Relaxed structures from a DFT study of N on O's site in amorphous In-Zn oxide (In:Zn = 1:1)

They can include metastable forms and reference structures, such as a clean host or a free molecule. Learned potentials proposed many of the starting structures, and made any amorphous part.

A periodic cell (In36NO89Zn36, charge +1), relaxed in r2SCAN:
162
Lattice="12.6765 0 0 0 12.6765 0 0 0 12.6765" pbc="T T T"
O 12.627 1.464 0.101
Zn 12.505 10.936 0.095
O 11.519 9.169 0.206
Zn 1.792 1.768 0.484
O 8.708 5.059 0.649
In 1.101 5.25 0.709
O 0.98 7.407 0.744
Zn 7.019 10.284 0.827
O 5.626 6.636 1.041
In 4.358 4.928 1.15
Zn 10.481 4.99 1.406
Zn 7.599 6.475 1.39
O 3.507 9.803 1.448
O 9.614 0.373 1.646
Zn 11.594 0.981 1.668
Zn 2.37 8.249 1.658
O 10.944 3.03 1.835
O 1.728 3.328 1.825
Zn 11.976 8.055 1.755
O 8.859 9.685 1.78
O 12.232 11.708 1.838
In 4.021 11.905 1.813
O 2.341 0.481 1.893
O 4.937 1.211 1.868
O 7.522 2.429 1.945
O 6.168 11.352 2.138
Zn 6.802 0.611 2.302
N 11.534 6.294 2.4
O 3.221 6.466 2.422
In 10.297 11.152 2.473
O 0.211 5.568 2.599
Zn 4.943 7.496 2.573
Zn 9.39 2.214 2.654
Zn 3.331 2.342 2.659
O 4.74 3.881 2.947
Zn 1.002 12.46 3.006
In 0.021 3.416 3.229
O 7.777 6.947 3.227
O 11.173 9.264 3.255
Zn 6.755 3.45 3.416
In 9.194 8.46 3.5
O 1.645 8.565 3.498
O 12.431 1.333 3.564
O 5.021 8.782 3.889
Zn 3.183 9.677 3.898
In 1.847 6.399 4.09
In 6.252 10.584 4.114
O 3.97 11.524 4.058
O 6.727 0.117 4.281
O 11.133 4.226 4.344
Zn 11.196 6.139 4.271
Zn 0.133 9.568 4.311
O 8.527 2.649 4.37
O 10.215 11.995 4.39
O 3.277 1.863 4.525
O 0.822 11.419 4.625
O 8.162 9.829 4.72
O 1.332 4.277 4.828
Zn 4.5 4.66 4.759
In 4.855 0.709 4.941
O 6.458 4.626 4.929
O 9.771 7.154 5.134
In 7.873 6.157 5.19
In 11.861 0.313 5.34
O 0.118 6.787 5.252
O 3.687 6.315 5.416
In 8.038 1.085 5.66
In 10.019 3.482 5.808
O 2.924 9.413 5.945
In 2.058 2.753 6.008
In 4.723 8.201 5.973
In 9.505 10.911 6.002
In 2.432 11.543 6.046
O 5.856 10.091 6.131
O 1.056 0.92 6.247
O 12.514 9.204 6.216
O 10.138 1.489 6.296
O 6.254 2.038 6.393
Zn 0.286 5.211 6.389
O 6.728 7.415 6.394
Zn 11.092 7.915 6.362
O 3.878 3.629 6.663
O 8.638 4.79 6.689
Zn 1.519 8.252 6.742
Zn 6.818 3.94 6.849
Zn 7.617 9.101 6.796
O 4.305 12.602 6.833
O 8.021 12.131 6.992
O 11.049 11.901 7.09
O 11.443 4.315 7.184
O 9.55 9.189 7.195
O 1.646 6.208 7.454
In 3.653 5.532 7.638
Zn 12.227 10.482 7.566
In 5.99 11.393 7.706
In 4.726 2.006 7.849
O 1.314 11.412 7.815
O 4.457 7.539 8.012
O 1.327 3.041 8.054
O 5.845 5.037 8.126
Zn 9.934 5.526 8.097
O 11.378 7.027 8.112
In 9.835 0.616 8.267
In 1.041 0.791 8.358
In 6.515 7.102 8.552
O 8.421 2.126 8.662
O 1.678 8.652 8.729
O 6.706 9.514 8.671
In 12.126 3.419 8.942
O 8.578 6.79 8.947
Zn 0.538 7.036 8.851
O 3.076 1.368 8.959
O 11.72 1.302 9.136
In 10.114 8.326 9.161
Zn 3.572 8.644 9.3
O 11.784 9.944 9.402
O 5.954 12.247 9.593
O 5.497 2.415 9.733
O 3.523 4.903 9.729
O 10.56 4.58 9.787
In 1.248 10.444 9.778
Zn 7.122 1.203 9.853
Zn 9.225 3.174 10.03
O 3.456 10.561 9.954
O 8.962 12.37 9.955
In 2.446 3.165 10.173
Zn 10.433 11.062 10.219
In 5.684 4.441 10.264
O 1.295 12.541 10.315
O 9.105 9.594 10.411
In 3.518 12.645 10.438
In 7.207 10.622 10.464
O 6.253 6.49 10.568
O 0.479 3.268 10.741
O 0.715 6.664 10.724
O 7.784 4.26 10.766
Zn 12.348 0.704 11.02
Zn 11.601 5.795 11.002
Zn 2.728 6.333 10.979
In 8.443 6.224 11.085
O 10.322 7.243 11.113
O 3.742 7.956 11.189
O 3.152 1.886 11.732
O 11.145 11.997 11.744
O 9.727 2.35 11.806
Zn 0.368 8.275 11.802
O 7.145 1.311 11.911
O 1.329 10.01 11.856
Zn 5.737 7.703 11.97
O 5.889 9.654 11.981
In 3.715 9.952 12.014
In 9.187 0.292 12.156
Zn 11.532 3.002 12.323
O 8.229 11.117 12.286
O 4.288 12.11 12.317
O 2.858 5.002 12.387
In 9.503 9.021 12.414
In 5.121 1.628 12.469
O 5.587 3.748 12.474
O 11.88 4.851 12.634
O 7.907 7.687 12.555
In 7.808 3.266 12.667

A periodic cell (In36NO89Zn36, charge +1), relaxed in HSE06:
162
Lattice="12.6765 0 0 0 12.6765 0 0 0 12.6765" pbc="T T T"
In 7.795 3.268 0.021
O 12.62 1.481 0.082
Zn 12.49 10.913 0.086
O 11.503 9.141 0.208
Zn 1.783 1.776 0.495
In 1.089 5.236 0.712
O 0.99 7.391 0.743
O 8.682 4.969 0.843
Zn 7.023 10.318 0.814
O 5.633 6.641 1.039
In 4.372 4.94 1.146
Zn 7.602 6.456 1.404
O 3.503 9.81 1.395
Zn 10.487 4.985 1.491
O 9.653 0.356 1.633
Zn 11.622 0.961 1.667
Zn 2.377 8.247 1.654
O 4.912 1.206 1.808
O 1.725 3.321 1.834
Zn 11.989 8.036 1.762
O 8.87 9.701 1.758
O 12.251 11.689 1.837
In 4.01 11.897 1.782
O 2.342 0.47 1.887
O 10.968 3.013 1.879
O 7.514 2.385 1.955
O 6.153 11.346 2.145
Zn 6.746 0.61 2.313
N 11.596 6.277 2.446
O 3.249 6.477 2.433
In 10.32 11.145 2.461
Zn 9.385 2.175 2.642
O 0.237 5.559 2.609
Zn 4.967 7.49 2.59
Zn 3.349 2.341 2.655
O 4.758 3.895 2.928
Zn 1.013 12.455 3.016
O 7.755 6.996 3.242
O 11.156 9.253 3.24
In 0.037 3.409 3.25
Zn 6.778 3.455 3.409
In 9.172 8.494 3.498
O 1.647 8.57 3.482
O 12.445 1.327 3.577
O 5.014 8.789 3.898
Zn 3.175 9.68 3.909
O 3.977 11.521 4.033
In 1.888 6.385 4.071
In 6.229 10.59 4.117
O 6.695 0.133 4.296
Zn 11.268 6.181 4.324
Zn 0.125 9.573 4.292
O 8.543 2.649 4.371
O 11.191 4.257 4.388
O 10.268 11.957 4.382
O 3.32 1.894 4.531
O 0.853 11.411 4.635
O 8.15 9.861 4.714
O 1.361 4.251 4.832
Zn 4.518 4.651 4.758
O 6.477 4.636 4.922
In 4.822 0.668 4.96
O 9.776 7.17 5.105
In 7.879 6.173 5.182
In 11.87 0.31 5.34
O 0.237 6.804 5.284
O 3.696 6.302 5.418
In 8.005 1.119 5.669
In 10.038 3.488 5.798
O 2.905 9.393 5.945
In 2.075 2.734 6.012
In 4.711 8.196 5.971
In 9.487 10.952 5.996
O 5.834 10.096 6.129
In 2.418 11.501 6.082
O 1.058 0.916 6.244
O 12.454 9.22 6.189
O 10.12 1.497 6.282
O 6.246 2.046 6.427
Zn 0.321 5.185 6.385
O 6.724 7.42 6.381
Zn 11.004 7.981 6.384
O 3.875 3.614 6.701
O 8.658 4.801 6.659
Zn 1.449 8.204 6.674
Zn 6.827 3.958 6.846
Zn 7.602 9.111 6.779
O 4.284 12.576 6.837
O 8.002 12.149 6.959
O 11.037 11.929 7.085
O 11.46 4.309 7.19
O 9.528 9.236 7.197
O 1.653 6.146 7.508
Zn 12.201 10.491 7.553
In 3.658 5.52 7.652
In 6.002 11.389 7.697
O 1.285 11.42 7.821
In 4.723 1.998 7.869
O 1.331 3.003 8.049
O 4.45 7.532 7.996
O 5.853 5.047 8.131
Zn 9.952 5.527 8.087
O 11.357 7.053 8.097
In 9.853 0.658 8.262
In 1.033 0.797 8.35
In 6.501 7.114 8.532
O 8.446 2.148 8.686
O 1.648 8.661 8.673
O 6.706 9.5 8.659
Zn 0.528 7.04 8.842
In 12.148 3.435 8.946
O 8.569 6.812 8.914
O 3.081 1.346 8.974
O 11.73 1.33 9.134
In 10.105 8.337 9.163
Zn 3.529 8.638 9.27
O 11.763 9.942 9.387
O 6.031 12.22 9.565
O 5.515 2.427 9.727
O 3.546 4.882 9.745
Zn 7.14 1.196 9.847
O 10.57 4.577 9.775
In 1.223 10.426 9.76
O 3.425 10.571 9.949
O 9.015 12.398 9.939
Zn 9.229 3.19 10.072
In 2.452 3.158 10.151
Zn 10.426 11.061 10.225
In 5.703 4.444 10.261
O 1.25 12.532 10.299
O 9.097 9.585 10.427
O 6.255 6.5 10.541
In 7.201 10.604 10.453
In 3.406 12.642 10.484
O 0.513 3.343 10.725
O 0.704 6.665 10.714
O 7.801 4.3 10.823
Zn 12.316 0.707 11.016
Zn 11.601 5.777 11.013
Zn 2.716 6.319 10.984
In 8.427 6.266 11.02
O 10.312 7.231 11.086
O 3.734 7.955 11.157
O 3.143 1.885 11.723
O 9.71 2.349 11.84
Zn 0.371 8.263 11.811
O 1.307 10.001 11.822
O 11.137 11.991 11.754
O 7.141 1.332 11.906
Zn 5.732 7.688 11.964
O 5.903 9.637 11.969
In 3.734 9.94 11.98
In 9.186 0.293 12.15
O 8.205 11.146 12.254
O 4.275 12.098 12.29
In 5.12 1.637 12.429
Zn 11.488 3.011 12.405
O 2.858 5.031 12.427
In 9.502 8.998 12.415
O 5.581 3.752 12.464
O 7.941 7.641 12.554
O 11.862 4.86 12.666

A periodic cell (In36NO89Zn36, net moment 1 μB), relaxed in r2SCAN:
162
Lattice="12.6765 0 0 0 12.6765 0 0 0 12.6765" pbc="T T T"
O 12.613 1.529 0.03
In 7.759 3.215 0.105
O 11.718 4.996 0.212
Zn 12.514 10.841 0.197
O 11.595 9.036 0.273
Zn 1.798 1.666 0.522
In 1.075 5.113 0.816
O 1.028 7.298 0.778
Zn 7.041 10.318 0.809
O 5.69 6.683 0.976
In 4.407 5.029 1.083
O 3.489 9.761 1.42
Zn 7.656 6.408 1.477
Zn 11.966 7.559 1.539
O 9.71 0.362 1.557
Zn 11.683 0.923 1.625
O 8.307 4.607 1.637
O 2.136 0.159 1.69
Zn 2.448 8.155 1.721
O 8.896 9.733 1.712
O 4.772 1.203 1.814
O 10.979 2.962 1.85
Zn 10.305 4.864 1.842
In 3.933 11.86 1.812
O 7.49 2.139 1.943
O 1.771 3.197 1.852
O 12.152 11.619 1.921
O 6.07 11.295 2.119
Zn 6.625 0.517 2.293
N 10.38 6.845 2.3
O 3.414 6.522 2.528
Zn 9.401 2.046 2.602
In 10.185 11.24 2.571
Zn 3.465 2.497 2.668
Zn 5.29 7.462 2.69
O 4.878 3.959 2.818
O 0.439 5.512 2.767
Zn 0.98 12.356 3.052
Zn 7.082 3.614 3.205
In 0.092 3.407 3.299
O 7.355 7.128 3.29
In 9.171 8.377 3.362
O 1.588 8.566 3.506
O 12.468 1.32 3.565
Zn 11.441 6.209 3.95
O 4.945 8.831 3.916
Zn 3.133 9.673 3.906
O 10.826 9.729 4.003
O 11.016 4.339 4.095
In 1.901 6.367 4.103
In 6.212 10.569 4.122
O 3.863 11.559 4.099
O 6.68 0.055 4.268
O 8.627 2.633 4.313
Zn 0.097 9.563 4.352
O 9.887 12.387 4.381
O 3.335 1.928 4.498
Zn 4.697 4.94 4.461
O 8.106 9.77 4.647
O 0.754 11.429 4.704
O 6.561 4.602 4.846
In 4.916 0.809 5.008
O 1.292 4.2 4.971
O 9.85 7.03 4.977
In 7.896 6.192 5.165
O 0.102 6.758 5.216
In 11.848 0.407 5.355
O 3.744 6.266 5.436
In 8.233 0.935 5.457
In 10.046 3.565 5.692
In 9.698 10.741 5.729
In 4.732 8.239 5.99
O 2.934 9.419 5.967
In 2.469 11.575 6.03
In 2.151 2.728 6.087
O 5.857 10.111 6.149
O 1.116 0.919 6.266
O 10.257 1.613 6.35
Zn 11.131 7.831 6.259
O 12.585 9.123 6.273
O 6.353 1.952 6.416
Zn 0.308 5.234 6.427
O 6.739 7.44 6.368
O 8.648 4.795 6.654
Zn 7.667 9.141 6.719
Zn 6.831 3.875 6.772
Zn 1.585 8.264 6.811
O 3.9 3.509 6.884
O 8.164 12.08 6.918
O 4.353 12.615 6.852
O 11.071 11.871 6.953
O 11.459 4.299 7.136
O 9.61 9.128 7.1
O 1.702 6.213 7.446
Zn 12.27 10.5 7.508
In 3.718 5.479 7.643
In 6.146 11.45 7.653
O 1.357 11.394 7.825
In 4.811 1.911 7.938
Zn 9.97 5.514 8.039
O 4.467 7.525 8.007
O 5.921 5.02 8.112
O 11.421 6.991 8.057
In 9.802 0.565 8.191
O 1.296 2.994 8.162
In 1.051 0.764 8.377
In 6.544 7.128 8.489
O 6.79 9.5 8.636
O 8.459 2.111 8.746
O 8.625 6.828 8.836
O 1.697 8.613 8.791
In 12.064 3.383 8.944
Zn 0.546 6.995 8.854
O 3.087 1.333 9.003
In 10.19 8.351 9.087
O 11.718 1.264 9.166
Zn 3.593 8.614 9.322
O 11.789 9.957 9.348
O 6.05 12.234 9.55
O 5.539 2.412 9.811
O 10.521 4.582 9.772
O 3.562 4.893 9.764
In 1.242 10.412 9.789
Zn 7.158 1.186 9.884
O 9.046 12.327 9.931
O 3.455 10.531 9.989
Zn 9.214 3.168 10.112
In 2.377 3.194 10.181
In 5.74 4.449 10.267
Zn 10.459 11.02 10.251
O 1.25 12.505 10.336
In 7.251 10.586 10.434
O 6.325 6.516 10.502
O 9.145 9.515 10.463
In 3.43 12.619 10.488
O 0.738 6.644 10.73
O 0.413 3.615 10.779
In 8.525 6.296 10.899
Zn 12.282 0.631 11.039
O 7.862 4.331 10.97
Zn 2.713 6.295 10.995
O 10.44 7.209 11.014
Zn 11.685 5.673 11.051
O 3.765 7.91 11.2
O 3.092 1.883 11.724
Zn 0.465 8.233 11.813
O 11.157 11.907 11.81
O 7.136 1.31 11.905
O 9.705 2.376 11.885
Zn 5.753 7.654 11.941
O 1.323 9.982 11.868
O 5.958 9.583 11.969
In 3.771 9.915 12.022
In 9.193 0.289 12.134
O 8.171 11.175 12.239
O 4.324 12.091 12.294
In 5.092 1.624 12.414
O 5.573 3.745 12.447
O 2.817 5.002 12.441
In 9.594 8.912 12.444
Zn 11.471 3.092 12.472
O 8.114 7.456 12.607

A periodic cell (In36NO89Zn36, net moment 1 μB), relaxed in HSE06:
162
Lattice="12.6765 0 0 0 12.6765 0 0 0 12.6765" pbc="T T T"
O 12.608 1.544 0.021
In 7.741 3.218 0.108
O 11.743 4.985 0.224
Zn 12.492 10.828 0.191
O 11.605 9.003 0.299
Zn 1.791 1.679 0.523
In 1.083 5.109 0.84
O 1.058 7.286 0.791
Zn 7.058 10.33 0.798
O 5.687 6.686 0.981
In 4.421 5.034 1.086
O 3.492 9.777 1.378
O 9.716 0.349 1.546
Zn 7.645 6.393 1.485
Zn 11.684 0.911 1.613
O 8.308 4.596 1.64
Zn 12.022 7.556 1.594
O 2.16 0.186 1.71
Zn 2.472 8.166 1.724
O 8.921 9.731 1.674
O 4.772 1.198 1.781
In 3.935 11.858 1.796
O 7.493 2.134 1.941
O 10.981 2.951 1.874
O 1.761 3.2 1.864
Zn 10.305 4.851 1.895
O 12.156 11.617 1.922
O 6.066 11.282 2.125
Zn 6.605 0.518 2.293
N 10.38 6.861 2.303
O 3.431 6.534 2.548
Zn 9.395 2.021 2.602
In 10.192 11.24 2.559
Zn 3.47 2.484 2.674
Zn 5.298 7.466 2.704
O 4.867 3.964 2.809
O 0.446 5.517 2.783
Zn 0.98 12.373 3.052
Zn 7.1 3.613 3.206
In 0.092 3.404 3.305
O 7.371 7.138 3.293
In 9.168 8.396 3.356
O 1.59 8.58 3.496
O 12.463 1.323 3.576
O 4.947 8.837 3.931
Zn 3.133 9.681 3.93
Zn 11.469 6.192 4.025
O 10.814 9.737 3.988
O 11.008 4.337 4.094
In 1.917 6.38 4.091
In 6.207 10.572 4.125
O 3.863 11.564 4.097
O 6.668 0.057 4.271
O 8.63 2.625 4.322
Zn 0.095 9.582 4.356
O 9.886 12.386 4.368
O 3.369 1.939 4.512
Zn 4.701 4.932 4.464
O 8.103 9.782 4.633
O 0.774 11.432 4.702
O 6.573 4.622 4.835
In 4.908 0.782 5.024
O 1.281 4.167 4.971
O 9.85 7.046 4.962
In 7.902 6.207 5.169
O 0.171 6.771 5.238
In 11.847 0.407 5.352
In 8.227 0.934 5.448
O 3.742 6.264 5.438
In 10.05 3.562 5.697
In 9.686 10.754 5.715
In 4.732 8.242 5.997
O 2.933 9.417 5.976
In 2.456 11.565 6.048
In 2.154 2.711 6.078
O 5.86 10.116 6.15
O 1.123 0.907 6.261
O 10.26 1.614 6.338
Zn 11.097 7.863 6.277
O 12.562 9.136 6.266
O 6.336 1.949 6.42
Zn 0.342 5.224 6.432
O 6.741 7.442 6.369
O 8.659 4.802 6.636
Zn 7.666 9.142 6.724
Zn 6.829 3.879 6.76
Zn 1.557 8.253 6.787
O 3.876 3.504 6.908
O 11.062 11.877 6.93
O 8.164 12.086 6.892
O 4.344 12.602 6.857
O 11.466 4.304 7.129
O 9.605 9.158 7.107
O 1.711 6.196 7.481
Zn 12.247 10.504 7.513
In 6.165 11.447 7.646
In 3.719 5.477 7.65
O 1.339 11.398 7.828
In 4.793 1.902 7.931
Zn 9.98 5.516 8.044
O 4.471 7.526 8.001
O 1.293 2.966 8.137
O 5.915 5.027 8.105
O 11.4 7.014 8.064
In 9.809 0.574 8.181
In 1.044 0.762 8.366
In 6.538 7.122 8.485
O 6.809 9.494 8.638
O 8.479 2.107 8.752
O 8.616 6.836 8.839
O 1.682 8.627 8.769
In 12.077 3.383 8.927
Zn 0.536 7.01 8.857
O 3.081 1.316 9.011
O 11.723 1.276 9.146
In 10.167 8.359 9.101
Zn 3.568 8.614 9.312
O 11.773 9.949 9.348
O 6.106 12.216 9.522
O 5.54 2.422 9.775
O 10.536 4.564 9.763
O 3.567 4.877 9.77
In 1.226 10.406 9.783
Zn 7.156 1.19 9.873
O 9.091 12.335 9.914
O 3.434 10.545 9.995
In 2.382 3.18 10.142
Zn 9.218 3.168 10.126
In 5.741 4.441 10.255
Zn 10.459 11.011 10.279
O 1.218 12.501 10.321
In 7.254 10.579 10.433
O 6.323 6.503 10.49
O 9.15 9.507 10.521
In 3.354 12.623 10.521
O 0.445 3.625 10.73
O 0.737 6.649 10.729
In 8.51 6.283 10.885
Zn 12.264 0.646 11.03
O 7.858 4.33 10.976
Zn 2.707 6.278 11.005
O 10.426 7.181 11.007
Zn 11.698 5.653 11.057
O 3.758 7.912 11.186
O 3.089 1.891 11.713
Zn 0.485 8.224 11.836
O 1.3 9.985 11.846
O 11.152 11.922 11.821
O 7.115 1.35 11.891
O 9.688 2.374 11.904
Zn 5.737 7.639 11.929
O 5.97 9.566 11.958
In 3.803 9.917 11.998
In 9.188 0.3 12.123
O 8.084 11.27 12.212
O 4.308 12.094 12.279
In 5.085 1.633 12.396
O 5.566 3.752 12.437
Zn 11.439 3.09 12.519
O 2.824 5.027 12.482
In 9.635 8.811 12.454
O 8.133 7.409 12.607

A periodic cell (In36NO89Zn36, charge -1), relaxed in r2SCAN:
162
Lattice="12.6765 0 0 0 12.6765 0 0 0 12.6765" pbc="T T T"
O 12.617 1.544 0.047
In 7.735 3.238 0.106
O 11.761 4.971 0.162
O 11.69 9.05 0.214
Zn 12.539 10.854 0.196
Zn 1.814 1.638 0.519
In 1.101 5.078 0.789
O 1.096 7.275 0.754
Zn 7.09 10.273 0.817
O 5.684 6.679 0.99
In 4.408 5.032 1.092
O 3.512 9.744 1.425
Zn 7.666 6.402 1.499
Zn 12.031 7.531 1.524
O 9.725 0.395 1.571
Zn 11.689 0.926 1.638
O 8.309 4.598 1.633
O 2.132 0.102 1.657
Zn 10.322 4.975 1.74
Zn 2.485 8.133 1.729
O 8.917 9.725 1.669
O 4.776 1.185 1.829
O 1.797 3.161 1.841
In 3.949 11.84 1.81
O 7.483 2.133 1.944
O 10.97 3.039 1.873
O 12.149 11.617 1.923
O 6.084 11.269 2.123
N 10.408 6.904 2.227
Zn 6.65 0.487 2.274
Zn 9.403 2.105 2.592
O 3.441 6.507 2.561
In 10.178 11.242 2.558
Zn 3.474 2.497 2.676
O 0.487 5.476 2.722
Zn 5.318 7.457 2.714
O 4.888 3.951 2.824
Zn 0.985 12.341 3.043
Zn 7.072 3.61 3.214
In 0.09 3.426 3.295
O 7.347 7.128 3.297
In 9.229 8.333 3.358
O 12.477 1.323 3.549
O 1.595 8.565 3.502
Zn 11.34 6.244 3.885
O 4.947 8.837 3.926
Zn 3.134 9.676 3.903
O 10.83 9.751 4.007
In 1.87 6.361 4.093
In 6.243 10.551 4.121
O 3.854 11.56 4.095
O 11.112 4.346 4.225
O 6.692 0.044 4.262
O 8.624 2.651 4.318
Zn 4.687 4.97 4.445
Zn 0.091 9.539 4.355
O 9.882 12.392 4.377
O 3.331 1.906 4.498
O 8.128 9.753 4.63
O 0.75 11.418 4.695
O 6.548 4.617 4.85
In 4.914 0.779 4.987
O 1.329 4.217 4.963
O 9.767 7.068 5.088
In 7.879 6.201 5.197
O 0.054 6.769 5.164
In 11.841 0.409 5.34
O 3.739 6.28 5.445
In 8.237 0.94 5.45
In 10.034 3.57 5.724
In 9.707 10.735 5.718
In 4.722 8.252 5.996
O 2.926 9.429 5.97
In 2.452 11.58 6.027
In 2.147 2.724 6.077
O 5.878 10.113 6.156
O 1.113 0.91 6.253
Zn 11.118 7.813 6.278
O 12.569 9.118 6.285
O 10.253 1.608 6.358
O 6.348 1.951 6.396
Zn 0.26 5.242 6.359
O 6.718 7.459 6.386
O 8.624 4.776 6.694
Zn 7.684 9.136 6.722
Zn 6.806 3.877 6.769
Zn 1.577 8.265 6.805
O 4.349 12.605 6.841
O 3.893 3.511 6.873
O 11.08 11.871 6.942
O 8.162 12.086 6.914
O 11.451 4.324 7.168
O 9.6 9.19 7.163
O 1.67 6.223 7.416
Zn 12.245 10.485 7.53
In 3.694 5.487 7.618
In 6.159 11.447 7.667
O 1.341 11.391 7.824
In 4.802 1.899 7.905
Zn 9.96 5.532 8.049
O 4.446 7.536 8.009
O 1.291 2.975 8.137
O 5.9 5.037 8.098
O 11.388 7.024 8.1
In 9.8 0.531 8.195
In 1.04 0.759 8.371
In 6.518 7.141 8.497
O 6.808 9.52 8.67
O 8.46 2.078 8.755
O 8.605 6.856 8.841
Zn 0.53 7.002 8.839
O 1.685 8.621 8.79
In 12.067 3.383 8.939
O 3.084 1.323 8.983
In 10.151 8.388 9.133
O 11.714 1.263 9.168
Zn 3.578 8.614 9.33
O 11.783 9.964 9.38
O 6.015 12.257 9.547
O 3.544 4.895 9.738
O 5.514 2.427 9.771
O 10.51 4.573 9.775
In 1.247 10.424 9.792
Zn 7.128 1.201 9.881
O 9.054 12.281 9.928
O 3.469 10.53 9.974
Zn 9.212 3.154 10.105
In 2.394 3.173 10.155
In 5.713 4.447 10.25
Zn 10.461 10.99 10.349
O 1.261 12.516 10.336
O 6.296 6.504 10.496
In 7.268 10.602 10.471
In 3.467 12.612 10.465
O 9.158 9.501 10.629
O 0.442 3.601 10.75
O 0.75 6.646 10.713
O 7.837 4.308 10.939
In 8.496 6.262 10.878
Zn 12.297 0.653 11.043
Zn 11.71 5.658 11.023
Zn 2.72 6.288 10.986
O 10.421 7.152 11.028
O 3.762 7.907 11.199
O 3.102 1.869 11.711
Zn 0.541 8.24 11.809
O 11.166 11.955 11.842
O 7.114 1.382 11.879
O 9.699 2.39 11.891
O 1.382 10.006 11.87
Zn 5.777 7.644 11.957
O 5.965 9.566 11.986
In 3.784 9.912 12.021
In 9.191 0.322 12.14
O 7.975 11.382 12.261
O 4.329 12.087 12.291
In 5.088 1.622 12.433
O 5.556 3.753 12.445
O 2.844 4.984 12.42
Zn 11.451 3.083 12.502
In 9.704 8.666 12.544
O 8.058 7.407 12.583

A periodic cell (In36NO89Zn36, charge -1), relaxed in HSE06:
162
Lattice="12.6765 0 0 0 12.6765 0 0 0 12.6765" pbc="T T T"
O 12.604 1.549 0.044
In 7.716 3.231 0.105
O 11.783 4.961 0.165
O 11.662 9.038 0.21
Zn 12.514 10.843 0.187
Zn 1.8 1.655 0.528
In 1.105 5.089 0.813
O 1.083 7.281 0.771
Zn 7.091 10.305 0.805
O 5.687 6.687 0.991
In 4.425 5.045 1.09
O 3.507 9.758 1.392
Zn 7.673 6.41 1.501
Zn 12.009 7.53 1.517
O 9.727 0.379 1.565
Zn 11.685 0.913 1.635
O 8.295 4.595 1.619
O 2.141 0.117 1.668
Zn 2.481 8.145 1.738
O 8.929 9.726 1.665
O 4.768 1.183 1.801
Zn 10.315 4.972 1.756
In 3.942 11.839 1.802
O 7.483 2.134 1.943
O 10.962 3.042 1.891
O 1.79 3.163 1.854
O 12.145 11.609 1.923
O 6.077 11.267 2.132
Zn 6.619 0.503 2.289
N 10.405 6.893 2.253
Zn 9.396 2.087 2.59
O 3.449 6.522 2.575
In 10.182 11.236 2.559
Zn 3.481 2.498 2.686
O 0.5 5.469 2.739
Zn 5.323 7.461 2.723
O 4.88 3.964 2.809
Zn 0.979 12.351 3.043
Zn 7.092 3.623 3.208
In 0.092 3.426 3.305
O 7.356 7.133 3.303
In 9.237 8.332 3.359
O 1.61 8.573 3.514
O 12.467 1.326 3.557
Zn 11.341 6.234 3.913
O 4.959 8.847 3.938
Zn 3.147 9.682 3.93
O 10.826 9.752 4.005
In 1.876 6.37 4.088
In 6.258 10.549 4.121
O 3.839 11.574 4.096
O 11.121 4.332 4.242
O 6.679 0.043 4.269
O 8.625 2.64 4.326
Zn 4.691 4.969 4.443
Zn 0.095 9.55 4.364
O 9.883 12.384 4.37
O 3.369 1.923 4.515
O 8.135 9.757 4.625
O 0.761 11.422 4.698
O 6.557 4.632 4.841
In 4.908 0.754 5.009
O 1.334 4.195 4.965
O 9.76 7.076 5.094
In 7.882 6.21 5.201
O 0.078 6.766 5.168
In 11.842 0.407 5.338
In 8.237 0.934 5.44
O 3.74 6.283 5.447
In 10.039 3.563 5.73
In 9.705 10.738 5.709
In 4.732 8.258 6.002
O 2.941 9.436 5.985
In 2.443 11.574 6.039
In 2.154 2.714 6.074
O 1.12 0.904 6.248
O 5.885 10.121 6.15
O 10.255 1.604 6.346
Zn 11.116 7.823 6.286
O 12.573 9.118 6.285
O 6.333 1.944 6.406
Zn 0.277 5.233 6.356
O 6.722 7.459 6.389
O 8.632 4.773 6.677
Zn 7.691 9.132 6.732
Zn 6.806 3.875 6.758
Zn 1.58 8.264 6.801
O 3.873 3.504 6.91
O 11.075 11.875 6.924
O 8.169 12.091 6.893
O 4.345 12.596 6.851
O 11.458 4.317 7.169
O 9.609 9.205 7.162
O 1.679 6.215 7.431
Zn 12.232 10.486 7.527
In 3.696 5.488 7.623
In 6.182 11.443 7.655
O 1.332 11.397 7.826
In 4.789 1.888 7.908
O 4.453 7.536 8.004
O 1.292 2.949 8.12
O 5.895 5.039 8.095
Zn 9.969 5.523 8.055
O 11.381 7.028 8.105
In 9.805 0.542 8.185
In 1.036 0.758 8.359
In 6.516 7.128 8.491
O 6.818 9.508 8.659
O 8.483 2.078 8.767
O 8.599 6.852 8.843
Zn 0.531 7.008 8.84
O 1.684 8.628 8.784
In 12.082 3.381 8.93
O 3.082 1.306 9
O 11.72 1.272 9.147
In 10.143 8.379 9.129
Zn 3.572 8.62 9.325
O 11.78 9.953 9.373
O 6.091 12.228 9.523
O 5.525 2.432 9.746
O 3.549 4.881 9.745
O 10.531 4.555 9.772
In 1.236 10.417 9.784
Zn 7.134 1.199 9.878
O 9.095 12.293 9.916
O 3.449 10.549 9.987
In 2.401 3.162 10.121
Zn 9.216 3.16 10.123
In 5.718 4.441 10.239
Zn 10.466 10.985 10.346
O 1.227 12.511 10.322
O 6.294 6.496 10.486
In 7.275 10.594 10.454
In 3.375 12.619 10.513
O 9.161 9.496 10.616
O 0.472 3.589 10.713
O 0.746 6.648 10.713
In 8.483 6.266 10.873
Zn 12.278 0.67 11.033
O 7.837 4.316 10.951
Zn 11.705 5.657 11.03
Zn 2.716 6.279 10.996
O 10.4 7.142 11.022
O 3.761 7.914 11.19
O 3.096 1.878 11.707
Zn 0.54 8.237 11.82
O 1.356 10.007 11.849
O 11.162 11.961 11.837
O 7.095 1.385 11.881
O 9.68 2.379 11.909
Zn 5.775 7.644 11.949
O 5.974 9.57 11.967
In 3.803 9.914 12.005
In 9.196 0.316 12.134
O 7.99 11.379 12.231
O 4.312 12.091 12.283
In 5.077 1.627 12.42
O 5.547 3.752 12.433
Zn 11.423 3.08 12.543
O 2.846 5.021 12.464
In 9.688 8.67 12.527
O 8.064 7.404 12.575
